Relaxed surfaces of CdTiTeO6 (P312)

Miller indices refer to the conventional cell with roughly a = 5.2 Å, c = 4.9 Å. A slab's termination, or an adsorbate's site, needn't be the most stable one. Unless it was free, the lattice is the bulk crystal's, which may come from another functional.

A (0001) slab (4 Cd, 24 O, 4 Te and 4 Ti atoms), relaxed in r2SCAN:
36
Lattice="5.1611 0 0 0 8.9394 0 0 0 24.3145" pbc="T T F"
Cd 0.026 0.002 8.069
O 2.057 0.011 8.612
O 4.105 1.722 8.608
O 1.555 2.676 8.634
O 4.171 7.191 8.632
O 4.557 4.5 8.653
O 1.562 6.258 8.656
Ti 0.005 3.044 9.634
Te 0.019 5.935 9.709
Te 2.553 1.516 9.765
Ti 2.56 7.391 9.802
O 3.288 0.03 10.752
O 0.936 1.577 10.784
O 3.506 2.82 10.772
O 0.71 4.503 10.791
O 3.571 6.088 10.782
O 0.884 7.316 10.793
Cd 2.595 4.467 12.126
Cd 5.146 8.937 12.189
O 1.87 0.033 13.524
O 4.171 1.618 13.532
O 1.697 2.846 13.522
O 1.645 6.046 13.53
O 4.236 7.289 13.542
O 4.454 4.5 13.562
Ti 0.02 2.921 14.512
Te 0.028 5.986 14.55
Te 2.561 1.466 14.605
Ti 2.575 7.514 14.681
O 3.185 0.03 15.661
O 1.018 1.788 15.659
O 3.57 2.722 15.682
O 0.523 4.481 15.702
O 3.637 6.192 15.707
O 1.026 7.145 15.681
Cd 2.554 4.471 16.245

A (0001) slab with OH added as an adsorbate (4 Cd, 1 H, 25 O, 4 Te and 4 Ti atoms, net moment 1 μB), relaxed in r2SCAN with the first 25 atoms held:
38
Lattice="5.1611 0 0 0 8.9394 0 0 0 24.3145" pbc="T T F"
Cd 0.026 0.002 6.819
O 2.057 0.011 7.362
O 4.105 1.722 7.358
O 1.555 2.676 7.384
O 4.557 4.5 7.403
O 1.562 6.258 7.406
O 4.171 7.191 7.382
Ti 0.005 3.044 8.384
Te 2.553 1.516 8.515
Te 0.019 5.935 8.459
Ti 2.56 7.391 8.552
O 3.288 0.03 9.502
O 0.936 1.577 9.534
O 3.506 2.82 9.522
O 0.71 4.503 9.541
O 3.571 6.088 9.532
O 0.884 7.316 9.543
Cd 2.595 4.467 10.876
Cd 5.146 8.937 10.939
O 1.87 0.033 12.274
O 4.171 1.618 12.282
O 1.697 2.846 12.272
O 4.454 4.5 12.312
O 1.645 6.046 12.28
O 4.236 7.289 12.292
Ti 0.008 2.94 13.234
Te 0.033 5.987 13.307
Te 2.562 1.478 13.36
Ti 2.575 7.511 13.429
O 3.179 0.036 14.414
O 1.011 1.788 14.426
O 3.567 2.754 14.403
O 0.566 4.469 14.415
O 1.025 7.15 14.436
O 3.63 6.17 14.45
Cd 2.611 4.51 15.258
H 1.098 2.598 16.007
O 1.21 3.406 16.586

A (0001) slab (4 Cd, 24 O, 4 Te and 4 Ti atoms), relaxed in HSE06+D4 with the first 25 atoms held:
36
Lattice="5.1611 0 0 0 8.9394 0 0 0 24.3145" pbc="T T F"
Cd 0.026 0.002 6.819
O 2.057 0.011 7.362
O 4.105 1.722 7.358
O 1.555 2.676 7.384
O 4.557 4.5 7.403
O 1.562 6.258 7.406
O 4.171 7.191 7.382
Ti 0.005 3.044 8.384
Te 2.553 1.516 8.515
Te 0.019 5.935 8.459
Ti 2.56 7.391 8.552
O 3.288 0.03 9.502
O 0.936 1.577 9.534
O 3.506 2.82 9.522
O 0.71 4.503 9.541
O 3.571 6.088 9.532
O 0.884 7.316 9.543
Cd 2.595 4.467 10.876
Cd 5.146 8.937 10.939
O 1.87 0.033 12.274
O 4.171 1.618 12.282
O 1.697 2.846 12.272
O 4.454 4.5 12.312
O 1.645 6.046 12.28
O 4.236 7.289 12.292
Ti 0.02 2.921 13.249
Te 2.56 1.467 13.334
Te 0.028 5.985 13.28
Ti 2.575 7.514 13.417
O 3.172 0.032 14.381
O 1.021 1.794 14.374
O 3.565 2.724 14.396
O 0.533 4.483 14.415
O 3.638 6.185 14.422
O 1.028 7.139 14.398
Cd 2.557 4.471 14.962

A (0001) slab with OH added as an adsorbate (4 Cd, 1 H, 25 O, 4 Te and 4 Ti atoms, net moment 1 μB), relaxed in HSE06+D4 with the first 25 atoms held:
38
Lattice="5.1611 0 0 0 8.9394 0 0 0 24.3145" pbc="T T F"
Cd 0.026 0.002 6.819
O 2.057 0.011 7.362
O 4.105 1.722 7.358
O 1.555 2.676 7.384
O 4.557 4.5 7.403
O 1.562 6.258 7.406
O 4.171 7.191 7.382
Ti 0.005 3.044 8.384
Te 2.553 1.516 8.515
Te 0.019 5.935 8.459
Ti 2.56 7.391 8.552
O 3.288 0.03 9.502
O 0.936 1.577 9.534
O 3.506 2.82 9.522
O 0.71 4.503 9.541
O 3.571 6.088 9.532
O 0.884 7.316 9.543
Cd 2.595 4.467 10.876
Cd 5.146 8.937 10.939
O 1.87 0.033 12.274
O 4.171 1.618 12.282
O 1.697 2.846 12.272
O 4.454 4.5 12.312
O 1.645 6.046 12.28
O 4.236 7.289 12.292
Ti 0.009 2.953 13.224
Te 2.566 1.475 13.332
Te 0.033 5.984 13.29
Ti 2.574 7.506 13.416
O 3.165 0.036 14.385
O 1.026 1.799 14.401
O 3.568 2.748 14.37
O 0.563 4.482 14.388
O 3.629 6.165 14.42
O 1.027 7.147 14.403
Cd 2.584 4.496 15.185
H 1.292 2.403 15.928
O 1.513 3.074 16.653
